Relaxed point defects in Y2SeS2 (Pnma)

Each is one defect in a periodic cell, named by the atoms that it adds and removes. Nearby atoms may have rearranged, and its site needn't be the most stable one. Unless it was free, the lattice is the bulk crystal's, which may come from another functional.

One S vacancy (S31Se16Y32, charge +2), relaxed in r2SCAN:
79
Lattice="7.456 -7.8186 0 7.456 7.8186 0 0 0 15.4428" pbc="T T T"
Y 5.56 -4.886 0.656
Y 5.551 -0.981 0.657
Y 13.017 -0.981 0.655
Y 5.552 2.932 0.658
S 8.362 -4.885 1.058
S 8.343 -0.962 1.062
S 8.344 2.912 1.062
S 8.362 6.836 1.058
Se 3.788 -2.939 1.673
Se 11.245 -2.928 1.671
Se 3.776 0.976 1.672
Se 11.243 0.976 1.669
Y 8.489 -2.92 3.159
Y 1.056 0.976 3.164
Y 8.503 0.974 3.163
Y 8.49 4.869 3.159
S 6.334 -4.893 3.37
S 6.305 -0.962 3.375
S 13.791 -0.971 3.37
S 6.304 2.916 3.375
S 10.054 -4.852 4.361
S 2.596 -1.015 4.36
S 10.068 -0.983 4.369
S 10.067 2.934 4.37
Y 4.754 -2.94 4.513
Y 12.206 0.978 4.507
Y 4.755 4.896 4.509
Y 4.732 0.978 4.564
Se 7.493 -2.832 6.035
Se 7.588 0.976 6.021
Se 7.492 4.781 6.034
Se 7.619 -6.844 6.093
S 4.689 -4.886 6.658
S 12.144 -0.983 6.656
S 4.536 -0.866 6.806
S 4.536 2.812 6.81
Y 9.198 -4.738 6.994
Y 1.741 -1.132 6.992
Y 9.366 -0.954 7.081
Y 9.366 2.906 7.082
Y 5.914 0.974 8.292
Y 5.622 -2.925 8.376
Y 13.125 0.974 8.363
Y 5.622 4.875 8.375
S 2.838 -2.94 8.802
S 10.293 -2.926 8.801
S 10.318 0.975 8.79
Se 7.52 -4.93 9.369
Se 7.446 -1.024 9.423
Se 7.447 2.973 9.422
Se 7.52 6.879 9.369
S 4.57 0.975 10.713
Y 10.165 -0.941 10.919
Y 10.166 2.892 10.919
Y 10.113 -4.746 11.045
Y 2.658 -1.124 11.045
S 4.884 -2.974 11.072
S 12.354 0.976 11.07
S 4.883 4.925 11.072
S 8.557 -2.862 12.12
S 1.141 0.973 12.051
S 8.544 0.975 12.069
S 8.555 4.811 12.12
Y 6.377 -0.979 12.238
Y 6.376 2.931 12.238
Y 6.419 -4.9 12.301
Y 13.876 -0.965 12.3
Se 3.657 -0.985 13.755
Se 11.115 -0.969 13.77
Se 3.656 2.935 13.754
Se 11.114 2.919 13.77
S 6.486 0.976 14.323
S 6.553 -6.843 14.377
S 6.531 -2.927 14.381
S 6.53 4.877 14.38
Y 9.335 -2.917 14.811
Y 1.88 0.975 14.792
Y 9.323 0.975 14.769
Y 9.335 4.869 14.811

One Y vacancy (S32Se16Y31, charge -3), relaxed in r2SCAN:
79
Lattice="7.456 -7.8186 0 7.456 7.8186 0 0 0 15.4428" pbc="T T T"
Y 5.621 -4.867 0.696
Y 5.57 -0.961 0.658
Y 13.076 -0.992 0.696
Y 5.57 2.919 0.658
S 8.364 -4.782 1.009
S 8.363 6.741 1.009
S 8.371 -0.956 1.057
S 8.371 2.914 1.055
Se 3.801 -2.923 1.608
Se 11.257 -2.937 1.607
Se 3.836 0.979 1.638
Se 11.295 0.981 1.657
Y 8.484 -3.038 3.182
Y 8.486 0.978 3.209
Y 8.485 4.996 3.183
S 6.269 -4.757 3.368
S 13.725 -1.102 3.368
S 6.311 -0.947 3.368
S 6.312 2.904 3.366
S 10.043 -0.969 4.347
S 10.04 2.928 4.348
S 10.082 -4.8 4.39
S 2.627 -1.059 4.389
Y 4.712 -2.895 4.528
Y 4.625 0.981 4.461
Y 12.384 0.98 4.466
Y 4.713 4.853 4.528
Se 7.498 -6.838 6.119
Se 7.522 -2.92 6.09
Se 7.548 0.98 6.076
Se 7.522 4.876 6.091
S 12.097 -0.988 6.657
S 4.653 -0.944 6.687
S 4.652 2.901 6.688
S 12.096 2.946 6.658
Y 9.29 -4.902 7.029
Y 1.834 -0.958 7.029
Y 9.318 -0.975 7.043
Y 9.318 2.931 7.044
Y 13.112 0.979 8.344
Y 5.615 -2.922 8.357
Y 5.616 0.978 8.365
Y 5.615 4.879 8.357
S 2.816 -2.921 8.781
S 10.273 -2.938 8.781
S 2.809 0.979 8.807
S 10.292 0.978 8.781
Se 7.38 -4.868 9.433
Se 7.396 -0.971 9.405
Se 7.396 2.93 9.404
Se 7.38 6.827 9.432
Y 10.128 -4.895 10.912
Y 2.673 -0.967 10.914
Y 10.153 -0.975 10.895
Y 10.154 2.931 10.894
S 4.853 -2.925 11.07
S 4.857 0.979 11.07
S 12.327 0.979 11.074
S 4.853 4.884 11.07
S 8.589 -2.919 12.075
S 1.123 0.979 12.127
S 8.602 0.98 12.081
S 8.589 4.875 12.074
Y 6.414 -4.883 12.281
Y 6.404 -0.971 12.263
Y 13.871 -0.976 12.28
Y 6.403 2.931 12.262
Se 11.125 -0.971 13.75
Se 3.636 -0.95 13.758
Se 3.636 2.908 13.758
Se 11.124 2.928 13.751
S 6.526 -2.896 14.336
S 6.561 0.979 14.347
S 6.525 4.853 14.337
S 6.538 -6.839 14.398
Y 9.329 -2.93 14.787
Y 9.358 0.977 14.8
Y 9.328 4.89 14.785
Y 1.851 0.979 14.947

One interstitial S atom (S33Se16Y32, charge -2), relaxed in r2SCAN:
81
Lattice="7.456 -7.8186 0 7.456 7.8186 0 0 0 15.4428" pbc="T T T"
Y 5.54 -4.914 0.659
Y 13.002 -0.987 0.711
Y 5.539 -0.947 0.659
Y 5.55 2.944 0.71
S 8.292 -4.907 1.047
S 8.293 -0.951 1.046
S 0.969 -0.906 1.01
S 8.426 2.865 1.008
Se 10.964 -2.931 1.627
Se 3.749 0.968 1.644
Se 11.204 0.992 1.645
Se 3.814 -2.93 1.658
S 6.401 4.889 2.163
Y 8.739 4.888 3.126
Y 8.451 -2.932 3.181
Y 8.474 0.918 3.165
Y 1.014 1.038 3.164
S 6.306 -4.797 3.387
S 6.306 -1.067 3.386
S 13.763 -0.459 3.417
S 6.309 2.414 3.411
Y 4.868 4.893 4.278
S 10.057 -4.866 4.379
S 10.057 -0.999 4.379
S 2.6 -0.946 4.399
S 10.057 2.905 4.399
Y 4.793 -2.931 4.6
Y 4.691 0.883 4.614
Y 12.146 1.077 4.617
Se 7.523 4.887 5.965
Se 7.56 -6.793 6.143
Se 7.531 -2.931 6.114
Se 7.562 0.928 6.142
S 4.626 -1.006 6.725
S 12.116 -0.951 6.657
S 4.662 2.907 6.657
S 12.083 2.962 6.727
Y 9.337 -4.871 7.078
Y 1.809 -0.98 7.092
Y 9.337 -0.994 7.078
Y 9.265 2.936 7.091
Y 5.599 4.889 8.309
Y 5.632 -2.93 8.418
Y 5.629 0.983 8.385
Y 13.086 0.97 8.388
S 2.809 -2.932 8.808
S 10.278 -2.933 8.799
S 2.825 0.974 8.806
S 10.28 0.984 8.804
Se 7.391 -4.889 9.435
Se 7.394 -0.972 9.433
Se 7.379 2.956 9.394
Se 7.38 6.82 9.396
Y 10.142 -4.888 10.924
Y 2.69 -0.981 10.914
Y 10.144 -0.975 10.921
Y 10.143 2.935 10.915
S 4.862 4.887 11.046
S 4.856 -2.932 11.09
S 4.859 0.987 11.087
S 12.313 0.976 11.088
S 8.56 -2.929 12.082
S 1.124 0.963 12.076
S 8.58 0.989 12.075
S 8.592 4.888 12.075
Y 6.405 -4.895 12.282
Y 6.403 -0.964 12.28
Y 13.862 -0.99 12.277
Y 6.409 2.949 12.277
Se 3.648 -0.986 13.755
Se 11.091 -1 13.755
Se 11.105 2.945 13.756
Se 3.636 2.957 13.756
S 6.518 4.89 14.304
S 6.527 -6.842 14.363
S 6.505 -2.929 14.379
S 6.528 0.98 14.362
Y 9.279 -2.931 14.792
Y 1.884 0.985 14.787
Y 9.34 0.975 14.785
Y 9.295 4.889 14.801

One interstitial S atom (S33Se16Y32, charge -1, atomic moments summing to 0.7 μB), loosely relaxed in r2SCAN:
81
Lattice="7.456 -7.8186 0 7.456 7.8186 0 0 0 15.4428" pbc="T T T"
Y 5.548 -4.917 0.647
Y 5.548 -0.947 0.647
Y 12.991 -1.017 0.68
Y 5.534 2.969 0.674
S 8.302 -4.911 1.038
S 8.302 -0.952 1.037
S 0.95 -0.947 1.027
S 8.408 2.899 1.023
Se 10.99 -2.931 1.62
Se 3.756 0.978 1.643
Se 11.212 0.979 1.642
Se 3.84 -2.931 1.663
S 6.395 4.876 2.422
Y 8.502 0.92 3.145
Y 8.457 -2.931 3.159
Y 1.04 1.035 3.15
Y 8.831 4.888 3.158
S 6.318 -4.822 3.376
S 6.318 -1.036 3.376
S 13.779 -0.538 3.368
S 6.331 2.498 3.369
S 10.053 -4.861 4.38
S 10.054 -1.002 4.38
S 2.63 -0.923 4.4
S 10.087 2.881 4.4
Y 4.775 4.894 4.461
Y 4.835 -2.929 4.609
Y 4.712 0.9 4.596
Y 12.17 1.064 4.599
Se 7.53 4.889 5.971
Se 7.538 -6.813 6.101
Se 7.523 -2.93 6.091
Se 7.538 0.955 6.099
S 4.631 -0.998 6.718
S 12.102 -0.965 6.657
S 4.647 2.926 6.657
S 12.087 2.958 6.72
Y 9.309 -4.88 7.079
Y 1.812 -0.979 7.091
Y 9.308 -0.979 7.079
Y 9.268 2.939 7.091
Y 5.606 4.89 8.341
Y 5.624 -2.929 8.417
Y 5.621 0.986 8.382
Y 13.077 0.973 8.384
S 2.804 -2.929 8.805
S 10.272 -2.929 8.788
S 2.816 0.977 8.795
S 10.272 0.984 8.794
Se 7.387 -4.893 9.417
Se 7.389 -0.966 9.415
Se 7.379 2.95 9.393
Se 7.379 6.829 9.395
Y 10.135 -4.886 10.913
Y 2.681 -0.978 10.915
Y 10.136 -0.976 10.913
Y 10.136 2.934 10.914
S 4.848 -2.931 11.089
S 4.848 0.982 11.081
S 12.305 0.977 11.082
S 4.853 4.887 11.056
S 8.556 -2.929 12.071
S 1.115 0.972 12.079
S 8.571 0.985 12.077
S 8.579 4.888 12.083
Y 6.401 -4.892 12.272
Y 6.4 -0.968 12.27
Y 13.855 -0.983 12.271
Y 6.4 2.941 12.268
Se 3.652 -0.984 13.758
Se 11.089 -0.996 13.755
Se 3.631 2.948 13.755
Se 11.108 2.939 13.758
S 6.517 4.886 14.335
S 6.508 -2.932 14.373
S 6.522 0.999 14.37
S 13.978 0.953 14.372
Y 9.282 -2.932 14.778
Y 1.877 0.972 14.783
Y 9.335 0.98 14.781
Y 9.314 4.888 14.794

One interstitial Se atom (S32Se17Y32, charge -2), loosely relaxed in r2SCAN:
81
Lattice="7.456 -7.8186 0 7.456 7.8186 0 0 0 15.4428" pbc="T T T"
Y 5.557 -4.919 0.647
Y 5.557 -0.943 0.645
Y 12.984 -0.965 0.671
Y 5.534 2.927 0.678
S 8.303 -4.911 1.026
S 8.302 -0.951 1.026
S 0.981 -0.915 0.983
S 8.433 2.87 0.986
Se 3.85 -2.93 1.638
Se 10.964 -2.931 1.608
Se 3.744 0.956 1.621
Se 11.196 1.004 1.618
Se 6.416 4.899 2.248
Y 8.477 0.905 3.146
Y 1.025 1.053 3.144
Y 8.873 4.885 3.117
Y 8.456 -2.932 3.155
S 13.763 -0.363 3.343
S 6.305 2.337 3.35
S 6.327 -4.777 3.377
S 6.328 -1.08 3.376
S 10.066 -4.859 4.377
S 10.064 -1.004 4.377
S 2.623 -0.93 4.399
S 10.082 2.885 4.4
Y 4.783 4.883 4.388
Y 4.845 -2.931 4.617
Y 4.708 0.871 4.618
Y 12.16 1.082 4.622
Se 7.532 4.886 5.956
Se 7.563 -6.8 6.136
Se 7.536 -2.932 6.11
Se 7.562 0.934 6.134
S 4.638 -4.852 6.734
S 4.637 -1.01 6.734
S 12.123 -0.962 6.654
S 4.667 2.913 6.653
Y 9.335 -4.875 7.074
Y 1.814 -0.988 7.084
Y 9.335 -0.991 7.073
Y 9.271 2.943 7.084
Y 5.614 4.885 8.315
Y 5.64 -2.933 8.422
Y 5.638 0.982 8.381
Y 13.093 0.974 8.382
S 2.815 -2.931 8.807
S 10.285 -2.933 8.791
S 2.832 0.971 8.791
S 10.288 0.982 8.788
Se 7.403 -4.894 9.424
Se 7.402 -0.97 9.423
Se 7.39 2.952 9.387
Se 7.386 6.822 9.386
Y 10.152 -4.894 10.91
Y 2.698 -0.978 10.907
Y 10.149 -0.971 10.908
Y 10.156 2.931 10.907
S 4.866 4.888 11.034
S 4.862 -2.929 11.083
S 4.869 0.983 11.074
S 12.323 0.973 11.075
S 8.571 -2.933 12.065
S 1.128 0.962 12.062
S 8.584 0.992 12.061
S 8.601 4.885 12.061
Y 6.414 -4.892 12.267
Y 6.416 -0.967 12.269
Y 13.872 -0.994 12.263
Y 6.415 2.951 12.262
Se 3.664 -0.989 13.737
Se 11.098 -1 13.733
Se 11.118 2.946 13.738
Se 3.642 2.955 13.735
S 6.536 -6.84 14.344
S 6.535 0.982 14.344
S 6.522 4.888 14.293
S 6.516 -2.932 14.365
Y 9.288 -2.931 14.778
Y 1.895 0.978 14.77
Y 9.351 0.979 14.77
Y 9.303 4.89 14.783

One interstitial Y atom (S32Se16Y33, charge +3), loosely relaxed in r2SCAN:
81
Lattice="7.456 -7.8186 0 7.456 7.8186 0 0 0 15.4428" pbc="T T T"
Y 13.481 -0.978 0.374
Y 5.667 -4.783 0.543
Y 5.669 2.823 0.542
Y 5.512 -0.974 0.622
S 8.359 -4.916 1.061
S 1.084 -0.977 1.091
S 8.344 -0.976 1.073
S 8.359 2.966 1.062
Se 11.221 -3.434 1.692
Se 3.824 -2.907 1.651
Se 3.821 0.956 1.652
Se 11.215 1.481 1.699
Y 10.768 -0.976 1.936
S 13.49 -0.977 3.158
Y 1.014 0.993 3.18
Y 8.473 4.871 3.182
S 6.285 -4.881 3.345
Y 8.297 -3.072 3.309
Y 8.293 1.117 3.308
S 6.285 2.932 3.344
S 6.286 -0.978 3.352
S 2.537 -0.975 4.346
S 10.006 -4.922 4.404
S 9.943 -0.975 4.353
S 10.004 2.966 4.404
Y 4.697 -2.897 4.547
Y 4.702 0.946 4.545
Y 12.243 1.084 4.659
Y 4.785 4.784 4.658
Se 7.468 -6.866 6.005
Se 7.464 4.912 6.004
Se 7.492 -2.934 6.066
Se 7.495 0.981 6.066
S 4.612 -0.976 6.633
S 12.034 -0.978 6.623
S 4.61 2.912 6.672
S 12.066 2.951 6.673
Y 9.254 -4.911 7.089
Y 1.815 -0.979 7.056
Y 9.245 -0.976 7.135
Y 9.253 2.96 7.089
Y 5.6 -2.929 8.362
Y 5.6 0.976 8.363
Y 13.054 0.973 8.375
Y 5.597 4.892 8.375
S 2.809 -2.921 8.764
S 10.266 -2.945 8.773
S 2.807 0.966 8.764
S 10.266 0.992 8.772
Se 7.393 6.842 9.333
Se 7.372 -4.896 9.37
Se 7.39 -0.977 9.373
Se 7.373 2.943 9.37
Y 10.161 -0.977 10.829
Y 10.176 -4.897 10.873
Y 2.737 -0.979 10.858
Y 10.175 2.943 10.872
S 4.875 -2.932 11.049
S 4.874 0.981 11.049
S 12.313 0.93 11.098
S 4.858 4.937 11.099
S 8.635 -2.916 12.043
S 1.189 0.975 12.038
S 8.636 0.962 12.042
S 8.643 4.89 12.038
Y 6.54 6.844 12.102
Y 6.456 -4.877 12.161
Y 6.451 -0.976 12.201
Y 6.456 2.926 12.16
Se 3.702 -0.977 13.728
Se 3.706 2.939 13.735
Se 11.163 2.927 13.733
Se 11.134 -0.976 14.121
S 6.628 -6.798 14.29
S 6.571 -2.886 14.316
S 6.574 0.932 14.314
S 6.628 4.843 14.29
Y 9.303 -3.022 14.712
Y 1.978 0.976 14.749
Y 9.304 1.071 14.712
Y 9.435 4.89 14.748

S in place of one Y atom (S33Se16Y31, charge +1), loosely relaxed in r2SCAN:
80
Lattice="7.456 -7.8186 0 7.456 7.8186 0 0 0 15.4428" pbc="T T T"
Y 5.556 -4.91 0.63
Y 13.012 -0.961 0.63
Y 5.635 -1.004 0.667
Y 5.636 2.948 0.669
S 8.316 -4.844 1.089
S 8.371 -0.977 1.097
S 8.373 2.924 1.096
S 8.319 6.792 1.09
Se 3.651 0.969 1.293
Se 11.259 -2.961 1.651
Se 3.803 -2.914 1.652
Se 11.235 0.974 1.676
Y 0.976 0.975 3.077
Y 8.486 -2.981 3.187
Y 8.487 0.973 3.215
Y 8.484 4.925 3.193
S 6.291 -4.888 3.366
S 13.748 -0.978 3.364
S 6.255 -0.896 3.361
S 6.262 2.852 3.358
S 10.08 -4.967 4.319
S 2.625 -0.9 4.319
S 10.043 -0.999 4.368
S 10.044 2.943 4.37
Y 4.748 -2.931 4.523
Y 12.211 0.976 4.544
Y 4.751 4.883 4.52
Y 4.786 0.976 4.723
Se 7.512 -6.844 6.039
Se 7.52 -2.925 6.042
Se 7.524 4.876 6.042
Se 7.523 0.977 6.08
S 4.633 -0.992 6.694
S 12.095 -0.988 6.659
S 4.636 2.948 6.693
S 12.096 2.942 6.664
Y 9.276 -4.891 7.038
Y 1.818 -0.979 7.041
Y 9.311 -0.977 7.074
Y 9.31 2.931 7.075
Y 5.621 -2.937 8.385
Y 5.639 0.975 8.4
Y 13.068 0.972 8.357
Y 5.622 4.899 8.386
S 2.822 -2.934 8.785
S 10.278 -2.93 8.781
S 2.818 0.979 8.754
S 10.279 0.978 8.795
Se 7.385 -4.9 9.414
Se 7.413 -0.99 9.395
Se 7.409 2.945 9.394
Se 7.386 6.852 9.418
Y 10.119 -4.895 10.809
Y 2.663 -0.971 10.814
Y 10.168 -0.997 10.912
Y 10.168 2.951 10.915
S 4.852 -2.882 11.129
S 4.872 0.975 11.081
S 12.318 0.979 11.082
S 4.85 4.835 11.128
S 8.594 -2.976 12.11
S 1.242 0.984 12.137
S 8.631 0.977 12.084
S 8.59 4.931 12.111
Y 6.516 -0.964 12.196
Y 6.514 2.918 12.195
Y 6.424 -4.92 12.311
Y 13.875 -0.944 12.311
Se 11.057 -1.072 13.783
Se 3.647 -0.903 13.761
Se 3.649 2.851 13.766
Se 11.056 3.02 13.783
S 6.464 -2.883 14.35
S 13.895 0.974 14.345
S 6.558 0.972 14.367
S 6.462 4.828 14.35
S 2.596 0.975 14.529
Y 9.369 0.973 14.805
Y 9.219 -2.966 14.865
Y 9.218 4.916 14.866

S in place of one Y atom (S33Se16Y31, charge -1), loosely relaxed in r2SCAN:
80
Lattice="7.456 -7.8186 0 7.456 7.8186 0 0 0 15.4428" pbc="T T T"
Y 5.518 2.912 0.632
Y 5.602 -4.824 0.679
Y 13.025 -0.97 0.676
Y 5.569 -0.928 0.716
S 8.358 2.949 1.039
S 8.332 -4.797 1.105
S 8.384 -0.961 1.06
S 8.33 6.847 1.112
Se 3.792 -2.9 1.661
Se 11.263 -2.925 1.668
Se 3.827 0.985 1.743
Se 11.279 1.012 1.666
Y 1.096 1.016 3.066
Y 8.482 -2.943 3.157
Y 8.515 0.987 3.162
Y 8.481 4.908 3.165
S 6.307 -4.891 3.397
S 6.357 -1.001 3.382
S 13.775 -0.965 3.385
S 6.347 2.954 3.353
S 10.059 -4.864 4.386
S 2.597 -0.971 4.371
S 10.059 -0.969 4.367
S 10.055 2.945 4.366
Y 4.753 -2.93 4.53
Y 4.777 0.981 4.496
Y 12.233 0.979 4.544
Y 4.767 4.886 4.524
Se 7.546 0.964 6.046
Se 7.55 -6.834 6.055
Se 7.542 -2.942 6.083
Se 7.538 4.881 6.055
S 4.647 -0.995 6.664
S 12.109 -0.987 6.664
S 4.653 2.917 6.66
S 12.104 2.922 6.67
Y 9.317 -4.89 7.088
Y 1.846 -0.98 7.061
Y 9.319 -0.989 7.078
Y 9.3 2.921 7.068
Y 5.653 -2.947 8.366
Y 5.635 0.963 8.355
Y 13.096 0.965 8.37
Y 5.641 4.877 8.358
S 2.846 -2.959 8.778
S 10.299 -2.939 8.804
S 2.829 0.973 8.81
S 10.293 0.97 8.791
Se 7.418 -0.986 9.387
Se 7.396 2.916 9.389
Se 7.413 6.829 9.387
Se 7.411 -4.921 9.458
Y 2.737 -1.044 10.834
Y 10.193 -0.974 10.927
Y 10.145 2.908 10.911
Y 10.255 -4.836 10.977
S 4.879 -2.895 11.079
S 4.894 0.956 11.053
S 12.336 0.978 11.084
S 4.898 4.934 11.062
S 8.6 -2.941 12.093
S 1.132 0.938 12.052
S 8.607 0.973 12.089
S 8.579 4.862 12.057
Y 6.502 -0.94 12.236
Y 6.369 -4.847 12.3
Y 13.928 -0.985 12.337
Y 6.376 2.947 12.301
Se 3.564 -0.903 13.714
Se 3.708 2.883 13.708
Se 11.108 -0.988 13.79
Se 11.1 2.985 13.779
S 1.408 0.2 14.08
S 6.486 -6.79 14.342
S 6.491 -2.843 14.358
S 6.551 0.959 14.372
S 6.52 4.898 14.383
Y 9.375 -3.051 14.782
Y 9.358 0.986 14.799
Y 9.259 5.002 14.77

S in place of one Y atom (S33Se16Y31, charge -3), loosely relaxed in r2SCAN:
80
Lattice="7.456 -7.8186 0 7.456 7.8186 0 0 0 15.4428" pbc="T T T"
Y 5.564 -0.96 0.623
Y 5.532 2.917 0.588
Y 5.619 -4.871 0.671
Y 13.064 -0.975 0.679
S 8.371 -4.768 0.968
S 8.366 -0.95 1.006
S 8.349 2.889 0.979
S 8.368 6.721 1.002
Se 3.824 -2.933 1.569
Se 11.25 -2.919 1.574
Se 3.876 0.983 1.613
Se 11.273 0.988 1.628
Y 8.32 4.837 3.015
Y 8.51 -2.996 3.109
Y 8.536 0.964 3.15
S 6.345 -4.844 3.332
S 6.343 -0.949 3.338
S 6.324 2.975 3.305
S 13.733 -1.067 3.352
S 10.046 -0.946 4.323
S 10.024 2.934 4.3
S 10.115 -4.638 4.391
S 2.588 -1.716 4.539
S 2.33 0.335 4.534
Y 12.357 0.98 4.483
Y 4.847 1.081 4.532
Y 4.932 -2.989 4.554
Y 4.726 4.928 4.561
Se 7.547 1.016 6.036
Se 7.515 -2.908 6.075
Se 7.4 4.906 6.119
Se 7.289 -6.761 6.257
S 12.03 -0.956 6.673
S 4.665 -0.917 6.667
S 4.639 2.921 6.7
S 12.034 2.987 6.666
Y 9.275 -4.91 6.989
Y 1.747 -0.881 7.009
Y 9.285 -0.95 7.033
Y 9.275 3.014 7.003
Y 5.577 -2.885 8.348
Y 5.59 0.991 8.363
Y 13.005 1.014 8.403
Y 5.578 4.907 8.364
S 2.774 -2.863 8.755
S 10.23 -2.929 8.758
S 2.772 1.006 8.788
S 10.221 1.027 8.77
Se 7.334 -4.844 9.438
Se 7.376 -0.952 9.386
Se 7.365 2.954 9.393
Se 7.334 6.865 9.44
Y 10.093 -4.876 10.882
Y 10.122 -0.956 10.878
Y 2.638 -0.947 10.884
Y 10.113 2.961 10.868
S 4.818 -2.914 11.05
S 4.827 0.988 11.05
S 12.268 0.991 11.095
S 4.813 4.9 11.062
S 8.568 -2.898 12.048
S 8.577 0.997 12.048
S 1.106 1 12.121
S 8.564 4.896 12.053
Y 6.381 -0.965 12.235
Y 6.38 2.944 12.23
Y 6.39 -4.873 12.258
Y 13.848 -0.963 12.264
Se 11.121 -0.967 13.726
Se 3.625 -0.938 13.727
Se 3.619 2.911 13.725
Se 11.113 2.931 13.722
S 6.514 -2.9 14.307
S 6.546 0.976 14.301
S 6.515 4.87 14.314
S 6.534 -6.843 14.389
Y 9.321 -2.919 14.744
Y 9.349 0.97 14.74
Y 9.338 4.896 14.744
Y 1.853 0.979 14.941

S in place of one Y atom (S33Se16Y31, charge +2, atomic moments summing to 0.7 μB), loosely relaxed in r2SCAN:
80
Lattice="7.456 -7.8186 0 7.456 7.8186 0 0 0 15.4428" pbc="T T T"
Y 5.539 -4.848 0.684
Y 5.658 -1.006 0.662
Y 12.995 -1.02 0.683
Y 5.659 2.957 0.663
S 8.297 -4.893 1.046
S 8.302 6.846 1.045
S 8.387 -0.985 1.097
S 8.389 2.934 1.095
Se 3.675 0.973 1.309
Se 11.239 -2.99 1.655
Se 3.784 -2.878 1.657
Se 11.253 0.975 1.671
Y 0.975 0.977 3.103
Y 8.478 -2.982 3.197
Y 8.485 0.975 3.227
Y 8.475 4.927 3.2
S 6.295 -4.882 3.375
S 13.753 -0.986 3.373
S 6.259 -0.894 3.357
S 6.262 2.848 3.354
S 10.08 -4.963 4.314
S 2.622 -0.907 4.315
S 10.043 -1.004 4.362
S 10.045 2.951 4.364
Y 4.752 -2.925 4.533
Y 4.753 4.876 4.531
Y 12.208 0.976 4.553
Y 4.79 0.975 4.736
Se 7.509 -6.846 6.041
Se 7.518 -2.927 6.041
Se 7.523 4.878 6.041
Se 7.522 0.976 6.081
S 4.631 -0.992 6.695
S 12.094 -0.992 6.658
S 4.634 2.946 6.695
S 12.096 2.944 6.664
Y 9.275 -4.89 7.038
Y 1.82 -0.98 7.04
Y 9.308 -0.982 7.068
Y 9.308 2.935 7.068
Y 13.071 0.971 8.349
Y 5.618 -2.933 8.382
Y 5.635 0.973 8.404
Y 5.62 4.894 8.384
S 2.819 -2.931 8.788
S 10.275 -2.937 8.784
S 2.806 0.978 8.764
S 10.283 0.976 8.789
Se 7.388 -4.893 9.407
Se 7.416 -0.987 9.395
Se 7.411 2.94 9.394
Se 7.391 6.845 9.413
Y 10.099 -4.907 10.821
Y 2.648 -0.961 10.821
Y 10.172 -0.988 10.881
Y 10.168 2.935 10.884
S 4.842 -2.864 11.126
S 4.859 0.979 11.085
S 12.328 0.98 11.074
S 4.84 4.813 11.126
S 8.621 -2.947 12.117
S 8.639 0.974 12.085
S 8.623 4.902 12.121
Y 6.432 -4.868 12.241
Y 6.519 -0.951 12.189
Y 13.88 -0.995 12.237
S 1.166 0.979 12.183
Y 6.521 2.906 12.19
Se 11.089 -1.039 13.777
Se 3.661 -0.895 13.765
Se 3.663 2.841 13.769
Se 11.094 2.984 13.776
S 6.476 -2.893 14.345
S 13.742 0.978 14.304
S 6.475 4.846 14.345
S 6.565 0.975 14.371
S 2.649 0.974 14.599
Y 9.36 0.973 14.816
Y 9.235 -2.977 14.873
Y 9.234 4.928 14.877

S in place of one Y atom (S33Se16Y31, charge -2, atomic moments summing to 0.7 μB), loosely relaxed in r2SCAN:
80
Lattice="7.456 -7.8186 0 7.456 7.8186 0 0 0 15.4428" pbc="T T T"
Y 5.553 -0.961 0.636
Y 5.512 2.91 0.592
Y 5.615 -4.869 0.669
Y 13.052 -0.969 0.67
S 8.364 -4.767 0.979
S 8.355 -0.95 1.021
S 8.335 2.883 0.978
S 8.357 6.712 0.996
Se 3.808 -2.931 1.599
Se 11.249 -2.915 1.583
Se 11.26 0.995 1.627
Se 3.842 0.974 1.655
Y 8.289 4.812 2.982
Y 8.5 -2.986 3.111
Y 8.514 0.967 3.155
S 6.328 -4.823 3.335
S 13.731 -1.064 3.348
S 6.304 2.962 3.315
S 6.316 -0.937 3.352
S 10.043 -0.932 4.33
S 10.02 2.955 4.309
S 10.115 -4.622 4.404
Y 12.32 0.981 4.429
Y 4.893 -2.982 4.538
S 2.503 -1.647 4.485
S 2.182 0.361 4.469
Y 4.803 1.096 4.542
Y 4.727 4.939 4.555
Se 7.535 1.014 6.039
Se 7.409 -6.766 6.148
Se 7.513 -2.899 6.07
Se 7.445 4.913 6.11
S 4.628 -0.915 6.643
S 12.086 2.935 6.646
S 12.066 -0.937 6.662
S 4.66 2.93 6.697
Y 9.319 -4.856 7.021
Y 9.293 -0.942 7.034
Y 9.29 2.988 7.009
Y 1.796 -0.915 7.104
Y 5.596 -2.899 8.338
Y 5.605 0.99 8.369
Y 13.022 0.994 8.408
Y 5.596 4.908 8.362
S 2.8 -2.894 8.759
S 10.25 -2.911 8.763
S 2.79 1.017 8.793
S 10.241 1.02 8.773
Se 7.353 -4.865 9.395
Se 7.378 -0.962 9.377
Se 7.376 2.954 9.391
Se 7.358 6.864 9.424
Y 10.108 -4.878 10.9
Y 10.13 -0.963 10.885
Y 2.664 -0.945 10.919
Y 10.124 2.954 10.882
S 4.835 -2.918 11.046
S 4.838 0.987 11.054
S 12.288 0.987 11.081
S 4.829 4.893 11.06
S 8.567 -2.911 12.046
S 8.577 0.989 12.049
S 1.106 0.997 12.119
S 8.569 4.898 12.05
Y 6.385 -0.969 12.244
Y 6.388 2.94 12.241
Y 6.397 -4.872 12.263
Y 13.852 -0.97 12.274
Se 11.117 -0.971 13.723
Se 3.623 -0.939 13.742
Se 3.617 2.906 13.74
Se 11.114 2.929 13.728
S 6.511 -2.895 14.315
S 6.536 0.969 14.313
S 6.513 4.863 14.319
S 6.529 -6.838 14.384
Y 9.343 0.965 14.742
Y 9.333 4.892 14.739
Y 9.317 -2.92 14.753
Y 1.837 0.977 14.946
